Relaxed surfaces of NiSiO3 (C2/c)

Miller indices refer to the conventional cell with roughly a = 10.0 Å, b = 8.7 Å, c = 5.3 Å, beta = 112.5°. A slab's termination, or an adsorbate's site, needn't be the most stable one. Unless it was free, the lattice is the bulk crystal's, which may come from another functional.

A (110) slab (16 Ni, 48 O and 16 Si atoms), relaxed in r2SCAN+U:
80
Lattice="5.2956 0 0 -1.4557 12.7414 0 0 0 26.3683" pbc="T T F"
O 3.259 4.926 6.964
O -0.117 11.296 6.964
O 3.029 2.112 7.548
O -0.347 8.483 7.548
Ni 2.082 0.226 7.567
Ni 4.002 6.597 7.567
Si 3.177 3.692 7.951
Si -0.198 10.063 7.951
O 0.356 5.999 8.398
O 2.276 12.37 8.398
Ni 4.503 1.41 8.686
O 4.682 3.546 8.741
Ni 1.127 7.781 8.685
O 1.306 9.917 8.741
O 0.993 0.606 9.144
O 2.027 3.982 9.131
O 2.913 6.976 9.144
O 3.947 10.353 9.131
Si 0.521 4.646 9.249
Si 2.441 11.017 9.248
Si 0.989 0.834 10.727
Si 2.909 7.205 10.727
O 4.79 1.552 10.82
O 0.396 4.876 10.835
O 1.415 7.923 10.82
O 2.316 11.246 10.835
O 2.168 1.896 11.143
O 4.088 8.267 11.143
Ni 2.084 4.173 11.547
Ni 4.004 10.544 11.547
O 2.975 5.976 11.788
O -0.401 12.347 11.789
Si 3.623 1.876 11.927
Si 0.247 8.247 11.927
O 3.723 3.382 12.439
O 0.347 9.753 12.439
Ni -0.586 5.145 12.571
Ni 1.334 11.515 12.571
O 3.655 0.672 13.008
O 0.279 7.042 13.008
O 1.176 4.412 13.36
O 3.096 10.782 13.36
Ni 2.042 6.309 13.798
Ni -1.334 12.68 13.798
O 1.108 1.701 13.929
O 3.028 8.072 13.929
Si 1.209 3.207 14.441
Si 3.129 9.578 14.441
O 3.776 5.478 14.58
O 0.401 11.848 14.58
Ni 2.747 0.91 14.821
Ni -0.629 7.28 14.821
O 2.663 3.187 15.225
O -0.712 9.558 15.225
O 4.435 0.208 15.533
O 0.041 3.531 15.548
O 1.06 6.578 15.533
O 1.961 9.902 15.548
Si 3.842 4.249 15.641
Si 0.466 10.62 15.641
Si 4.311 0.437 17.12
Si 0.935 6.808 17.12
O 2.804 1.101 17.238
O 3.838 4.477 17.225
O -0.571 7.472 17.237
O 0.463 10.848 17.225
O 0.15 1.537 17.627
O 2.069 7.908 17.627
Ni 0.329 3.673 17.683
Ni 2.249 10.044 17.683
O 1.1 5.455 17.97
O 3.02 11.825 17.97
Si 1.654 1.391 18.417
Si 3.574 7.761 18.417
O 1.803 2.971 18.82
Ni 2.749 4.857 18.802
O 3.723 9.342 18.82
Ni -0.627 11.228 18.802
O 1.572 0.158 19.404
O 3.492 6.528 19.404

A (010) slab (16 Ni, 48 O and 16 Si atoms), relaxed in r2SCAN+U:
80
Lattice="5.2956 0 0 -1.4557 9.2343 0 0 0 31.5272" pbc="T T F"
O -0.175 1.114 6.988
O 1.367 8.12 6.988
Ni 1.324 0 7.362
Si -0.273 1.958 8.331
Si 1.465 7.276 8.331
O -0.426 3.568 8.385
O 1.618 5.666 8.385
Ni 3.244 4.617 8.579
O 1.214 1.469 8.965
O -0.022 7.766 8.965
O 3.854 1.388 9.377
O 2.634 7.846 9.377
Si 2.415 1.898 9.982
O 2.354 3.529 10.024
Ni 0.596 4.617 9.952
O 4.134 5.706 10.024
Si 4.073 7.336 9.982
Ni 3.972 0 11.321
O 2.319 1.132 11.376
O -0.377 3.495 11.386
O 1.569 5.739 11.386
O -1.127 8.103 11.376
Ni 3.244 4.617 11.492
Ni 1.324 0 12.739
O 4.878 1.088 12.767
Si 4.848 2.713 12.775
Si 1.639 6.521 12.775
O 1.61 8.146 12.767
O 3.376 3.22 13.342
O 3.111 6.014 13.342
O 0.729 3.22 13.799
O 0.463 6.015 13.799
Ni 3.972 0 14.399
O 2.227 1.087 14.371
Si 2.195 2.711 14.361
Si -1.003 6.523 14.361
O -1.035 8.147 14.371
Ni 0.596 4.617 15.716
Ni 1.324 0 15.811
O 4.949 1.135 15.769
O 2.266 3.483 15.758
O 4.222 5.752 15.758
O 1.538 8.1 15.769
Ni 3.244 4.617 17.129
Si -0.275 1.906 17.166
O -0.307 3.53 17.156
O 1.499 5.704 17.156
Si 1.467 7.329 17.166
O 1.191 1.398 17.728
O 0.001 7.837 17.728
O 3.839 1.397 18.186
O 2.648 7.837 18.186
Si 2.367 1.904 18.752
O 2.338 3.529 18.76
Ni 0.596 4.617 18.789
O 4.15 5.705 18.76
Si 4.12 7.33 18.752
Ni 3.972 0 20.035
O 2.297 1.122 20.141
O -1.105 8.112 20.141
O -0.399 3.485 20.151
Ni 3.244 4.617 20.206
O 1.591 5.749 20.151
O 4.862 1.088 21.503
Si 4.801 2.719 21.545
Si 1.687 6.515 21.545
O 1.626 8.146 21.503
Ni 1.324 0 21.575
O 3.362 3.229 22.15
O 3.126 6.005 22.15
O 0.706 3.148 22.563
O 0.486 6.086 22.563
Ni 3.972 0 22.949
O 2.346 1.049 23.143
O -1.154 8.185 23.143
Si 2.193 2.659 23.196
Si -1.001 6.575 23.196
Ni 0.596 4.617 24.165
O 2.095 3.503 24.539
O -0.903 5.732 24.539

A (100) slab (16 Ni, 48 O and 16 Si atoms), relaxed in r2SCAN+U with the first 44 atoms held:
80
Lattice="5.2956 0 0 0 8.779 0 0 0 32.4486" pbc="T T F"
Ni 0.132 0.833 11.607
Ni 2.78 2.24 11.607
Ni 0.132 6.539 11.607
Ni 2.78 7.946 11.607
O 1.876 0.801 12.694
O 4.445 2.2 12.743
O 1.797 6.579 12.743
O 4.524 7.978 12.694
O 2.917 4.17 13.003
O 0.269 4.609 13.003
Si 4.379 3.599 13.512
Si 1.732 5.18 13.512
Si 1.908 0.791 14.319
Si 4.555 7.988 14.319
O 3.37 0.22 14.828
O 0.722 8.559 14.828
O 1.842 2.189 15.088
O 4.411 3.588 15.137
O 1.763 5.191 15.137
O 4.49 6.59 15.088
Ni 3.507 2.15 16.224
Ni 0.86 3.556 16.224
Ni 3.507 5.223 16.224
Ni 0.86 6.629 16.224
O 2.604 3.588 17.311
O 5.252 5.191 17.311
O 5.173 2.189 17.36
O 2.525 6.59 17.36
O 3.645 0.22 17.62
O 0.997 8.559 17.62
Si 5.107 0.791 18.129
Si 2.46 7.988 18.129
Si 2.635 3.599 18.937
Si 5.283 5.18 18.937
O 4.098 4.17 19.445
O 1.45 4.609 19.445
O 2.57 2.2 19.706
O 5.218 6.579 19.706
O 5.139 0.801 19.754
O 2.491 7.978 19.754
Ni 1.588 0.833 20.841
Ni 4.235 2.24 20.841
Ni 1.588 6.539 20.841
Ni 4.235 7.946 20.841
Ni 2.292 3.443 7.737
Ni 4.939 5.336 7.737
O 3.451 2.166 8.134
O 0.803 6.613 8.134
O 0.522 3.715 8.318
O 3.17 5.064 8.318
O 5.09 0.224 8.369
O 2.442 8.555 8.369
Si 3.64 0.754 8.854
Si 0.992 8.025 8.854
Si 0.489 3.636 9.959
Si 3.137 5.143 9.959
O 4.229 3.956 10.433
O 1.581 4.823 10.433
O 3.647 0.792 10.505
O 0.999 7.987 10.505
O 1.076 2.291 10.568
O 3.723 6.488 10.568
O 3.392 0.774 21.932
O 0.606 2.259 21.899
O 3.254 6.52 21.899
O 0.744 8.005 21.932
O 2.571 4.023 22.123
O 5.219 4.756 22.123
Si 1.032 3.619 22.59
Si 3.68 5.16 22.59
Si 3.451 0.727 23.578
Si 0.803 8.052 23.578
O 1.951 0.32 24.064
O 4.598 8.459 24.064
O 1.063 3.695 24.238
O 3.711 5.084 24.238
O 3.842 2.12 24.269
O 1.194 6.659 24.269
Ni 2.84 3.478 24.842
Ni 0.193 5.301 24.842
